Relaxed crystal structures

NiPt3Si4 (Pm), relaxed in r2SCAN:
{"group": "Pm", "cell": {"a": 5.484, "b": 3.538, "c": 5.911, "beta": 90.2}, "sites": [["Ni", "1a", 0.003, 0, 0.31], ["Pt", "1b", 1.0064, 0.5, 0.691], ["Pt", "1a", 0.5042, 0, 0.209], ["Pt", "1b", 0.5094, 0.5, 0.8164], ["Si", "1a", 0.1707, 0, 0.9404], ["Si", "1b", 0.8362, 0.5, 0.1015], ["Si", "1a", 0.6917, 0, 0.5844], ["Si", "1b", 0.3163, 0.5, 0.4195]]}

NiPt3Si4 (Pm), relaxed in PBEsol:
{"group": "Pm", "cell": {"a": 5.444, "b": 3.54, "c": 5.87, "beta": 90.22}, "sites": [["Ni", "1a", 0.003, 0, 0.31], ["Pt", "1b", -0.0012, 0.5, 0.6872], ["Pt", "1a", 0.5042, 0, 0.2025], ["Pt", "1b", 0.5017, 0.5, 0.8145], ["Si", "1a", 0.1668, 0, 0.9351], ["Si", "1b", 0.8326, 0.5, 0.1017], ["Si", "1a", 0.6861, 0, 0.5824], ["Si", "1b", 0.3108, 0.5, 0.4129]]}

NiIr3Si4 (Pm), relaxed in r2SCAN:
{"group": "Pm", "cell": {"a": 5.392, "b": 3.363, "c": 6.083, "beta": 89.74}, "sites": [["Ni", "1a", 0.003, 0, 0.3], ["Ir", "1b", 1.0017, 0.5, 0.7036], ["Ir", "1a", 0.5034, 0, 0.213], ["Ir", "1b", 0.5027, 0.5, 0.8093], ["Si", "1a", 0.1845, 0, 0.9375], ["Si", "1b", 0.824, 0.5, 0.0845], ["Si", "1a", 0.6857, 0, 0.5761], ["Si", "1b", 0.3266, 0.5, 0.4379]]}

Ni2IrPt5Si8H (Cm), no spin, relaxed in r2SCAN:
{"group": "Cm", "cell": {"a": 11.008, "b": 7.093, "c": 5.921, "beta": 89.72}, "sites": [["Ni", "4b", 0.0015, 0.2526, 0.305], ["Ir", "2a", 0.0079, 0, 0.686], ["Pt", "2a", 0.5055, 0, 0.6888], ["Pt", "4b", 0.2526, 0.2485, 0.2085], ["Pt", "2a", 0.2582, 0, 0.8198], ["Pt", "2a", 0.7553, 0, 0.8109], ["Si", "4b", 0.0867, 0.2475, 0.9358], ["Si", "2a", 0.4209, 0, 0.0985], ["Si", "2a", 0.9183, 0, 0.0815], ["Si", "4b", 0.3497, 0.2518, 0.5855], ["Si", "2a", 0.1753, 0, 0.4362], ["Si", "2a", 0.6593, 0, 0.4142], ["H", "2a", 0.9907, 0, 0.3874]]}

Ni2IrPt5Si8 (Cm), no spin, relaxed in r2SCAN:
{"group": "Cm", "cell": {"a": 10.906, "b": 7.044, "c": 5.918, "beta": 90.34}, "sites": [["Ni", "4b", 0.0015, 0.2496, 0.309], ["Ir", "2a", 0.0019, 0, 0.6948], ["Pt", "2a", 0.5026, 0, 0.6891], ["Pt", "4b", 0.2514, 0.2485, 0.2085], ["Pt", "2a", 0.2549, 0, 0.8132], ["Pt", "2a", 0.7523, 0, 0.8158], ["Si", "4b", 0.0841, 0.2471, 0.9364], ["Si", "2a", 0.4178, 0, 0.0992], ["Si", "2a", 0.9194, 0, 0.0945], ["Si", "4b", 0.3473, 0.254, 0.5838], ["Si", "2a", 0.1554, 0, 0.4226], ["Si", "2a", 0.658, 0, 0.4178]]}

NiPt3Si4 (Pmn21), relaxed in r2SCAN:
{"group": "Pmn2_1", "cell": {"a": 7.072, "b": 5.904, "c": 5.505}, "sites": [["Ni", "2a", 0, 0.0529, 0.003], ["Pt", "2a", 0, 0.9526, 0.5011], ["Pt", "4b", 0.2472, 0.4361, 0.0107], ["Si", "2a", 0, 0.6836, 0.1698], ["Si", "2a", 0, 0.3278, 0.6961], ["Si", "4b", 0.2413, 0.8388, 0.8292]]}

Ni2Pt6Si8H (P1), no spin, relaxed in r2SCAN:
{"group": "P1", "cell": {"a": 5.499, "b": 7.197, "c": 5.941, "alpha": 89.8, "beta": 89.54, "gamma": 88.61}, "sites": [["Ni", "1a", 0.01, 0.995, 0.3], ["Ni", "1a", 0.0366, 0.5139, 0.314], ["Pt", "1a", 0.0511, 0.2934, 0.7081], ["Pt", "1a", 0.0256, 0.771, 0.6929], ["Pt", "1a", 0.5148, 0.0118, 0.2106], ["Pt", "1a", 0.5383, 0.5131, 0.2109], ["Pt", "1a", 0.5486, 0.2516, 0.8155], ["Pt", "1a", 0.528, 0.7514, 0.82], ["Si", "1a", 0.1921, 0.0182, 0.9361], ["Si", "1a", 0.2011, 0.5262, 0.9514], ["Si", "1a", 0.8647, 0.2604, 0.1028], ["Si", "1a", 0.8569, 0.7552, 0.0978], ["Si", "1a", 0.6984, 0.9976, 0.5839], ["Si", "1a", 0.7201, 0.5122, 0.5885], ["Si", "1a", 0.3611, 0.2715, 0.4265], ["Si", "1a", 0.3341, 0.7624, 0.4171], ["H", "1a", 0.9448, 0.1467, 0.4858]]}

NiPtSi2 (Pmn21), relaxed in r2SCAN:
{"group": "Pmn2_1", "cell": {"a": 3.493, "b": 5.37, "c": 5.806}, "sites": [["Ni", "2a", 0, 0.7501, 0.31], ["Pt", "2a", 0, 0.2544, 0.192], ["Si", "2a", 0, 0.9248, 0.9278], ["Si", "2a", 0, 0.4232, 0.5911]]}

Ni4Pt4Si8H (Cm), no spin, relaxed in r2SCAN:
{"group": "Cm", "cell": {"a": 10.801, "b": 6.933, "c": 5.878, "beta": 89.16}, "sites": [["Ni", "4b", 0, 0.2479, 0.303], ["Ni", "4b", 0.2493, 0.2483, 0.2065], ["Pt", "2a", -0.0004, 0, 0.7017], ["Pt", "2a", 0.4985, 0, 0.6856], ["Pt", "2a", 0.2491, 0, 0.8298], ["Pt", "2a", 0.746, 0, 0.8098], ["Si", "4b", 0.0863, 0.2535, 0.9438], ["Si", "4b", 0.3364, 0.2488, 0.5648], ["Si", "2a", 0.4087, 0, 0.1072], ["Si", "2a", 0.892, 0, 0.1002], ["Si", "2a", 0.1691, 0, 0.4242], ["Si", "2a", 0.6548, 0, 0.3952], ["H", "2a", 0.0138, 0, 0.2704]]}

NiPtSi2 (Pmc21), relaxed in r2SCAN:
{"group": "Pmc2_1", "cell": {"a": 3.449, "b": 5.809, "c": 5.385}, "sites": [["Ni", "2a", 0, 0.0505, 0], ["Pt", "2b", 0.5, 0.4312, -0.0012], ["Si", "2a", 0, 0.6892, 0.1724], ["Si", "2b", 0.5, 0.8526, 0.8168]]}

NiSi2 (Fm-3m), relaxed in PBEsol:
{"group": "Fm-3m", "cell": {"a": 5.389}, "sites": [["Ni", "4a", 0, 0, 0], ["Si", "8c", 0.25, 0.25, 0.25]]}

Ni7CuSi16 (Fm-3m), relaxed in r2SCAN:
{"group": "Fm-3m", "cell": {"a": 10.826}, "sites": [["Cu", "4a", 0, 0, 0], ["Ni", "4b", 0.5, 0.5, 0.5], ["Ni", "24d", 0, 0.25, 0.25], ["Si", "32f", 0.1271, 0.1271, 0.1271], ["Si", "32f", 0.3754, 0.3754, 0.3754]]}

Ni4GaSi7 (P-43m), relaxed in PBEsol:
{"group": "P-43m", "cell": {"a": 5.398}, "sites": [["Ga", "1a", 0, 0, 0], ["Si", "1b", 0.5, 0.5, 0.5], ["Si", "3c", 0, 0.5, 0.5], ["Si", "3d", 0.5, 0, 0], ["Ni", "4e", 0.2553, 0.2553, 0.2553]]}

Ni4GaSi7 (P-43m), relaxed in r2SCAN:
{"group": "P-43m", "cell": {"a": 5.406}, "sites": [["Ga", "1a", 0, 0, 0], ["Si", "1b", 0.5, 0.5, 0.5], ["Si", "3c", 0, 0.5, 0.5], ["Si", "3d", 0.5, 0, 0], ["Ni", "4e", 0.2553, 0.2553, 0.2553]]}
